Relaxed structures from a DFT study of a free-standing (101) film of 6 cation layers cut from polar orthorhombic (Pca21) HfO2; polar axis c, with 1 × (OH⁻ added on the positive face and H⁺ added on the negative face) per 36 Å² cell

They can include metastable forms, forms that only their symmetry keeps from distorting, and reference structures, such as a clean host or a free molecule. Many lattices were held, and may come from another functional. Learned potentials proposed many of the starting structures, and made any amorphous part.

A film (2 H, 12 Hf and 25 O atoms), relaxed in r2SCAN+rVV10:
39
Lattice="5.0147 0 0 0 7.2581 0 0 0 25.3" pbc="T T F"
H 4.058 1.41 7.008
O 1.805 5.909 7.307
O 4.385 1.011 7.819
O 2.022 2.259 8.051
Hf 1.232 4.259 8.272
Hf 1.272 0.328 8.353
O 4.334 3.85 8.449
O 0.517 5.985 9.441
Hf 3.653 2.229 9.642
O 2.751 0.124 9.841
O 2.247 3.956 9.978
O 0.414 1.336 10.104
Hf 3.773 5.494 10.25
O 4.597 3.832 11.044
Hf 1.387 0.265 11.634
O 2.774 1.965 11.633
O 2.318 5.532 11.864
O 4.615 6.538 11.874
Hf 1.366 3.593 11.958
O 0.465 1.884 12.753
O 2.33 0.121 13.523
Hf 3.683 5.644 13.509
O 0.4 4.559 13.636
Hf 3.688 1.712 13.674
O 2.746 3.606 13.659
O 4.642 0.003 14.537
Hf 1.365 3.694 15.3
O 4.631 2.657 15.42
O 2.666 5.496 15.364
O 2.312 1.73 15.458
Hf 1.284 7.179 15.703
O 0.344 5.323 16.324
Hf 3.707 1.838 17.054
O 0.363 0.83 17.21
O 2.343 3.638 17.162
Hf 3.597 5.25 17.164
O 2.882 7.113 17.398
O 4.512 3.492 18.227
H 0.465 3.468 18.292

A film (2 H, 12 Hf and 25 O atoms), relaxed in r2SCAN+rVV10:
39
Lattice="5.0147 0 0 0 7.2581 0 0 0 26.1" pbc="T T F"
H 4.612 0.08 7.007
O 0.346 0.357 7.53
O 2.622 5.726 8.83
O 2.285 2.141 8.975
Hf 1.447 0.212 9.136
Hf 1.397 4.063 9.089
O 4.548 3.51 9.245
O 0.417 5.871 9.933
Hf 3.691 2.241 10.627
O 0.401 1.187 10.728
O 2.8 0.199 10.801
O 2.225 3.907 10.84
Hf 3.699 5.539 10.845
O 4.573 3.893 11.813
Hf 1.374 0.305 12.457
O 2.724 2.045 12.531
O 2.293 5.591 12.625
O 4.646 6.526 12.583
Hf 1.32 3.689 12.796
O 0.39 1.932 13.473
Hf 3.68 5.711 14.235
O 2.321 0.173 14.334
Hf 3.664 1.781 14.497
O 2.726 3.687 14.478
O 0.379 4.616 14.457
O 4.658 0.059 15.288
Hf 1.372 3.774 16.123
O 4.638 2.718 16.219
O 2.686 5.568 16.153
O 2.31 1.798 16.267
Hf 1.286 7.236 16.486
O 0.362 5.399 17.135
Hf 3.713 1.906 17.86
O 0.358 0.887 17.994
O 2.351 3.712 17.972
Hf 3.602 5.329 17.954
O 2.881 7.185 18.199
O 4.522 3.562 19.021
H 0.475 3.541 19.093
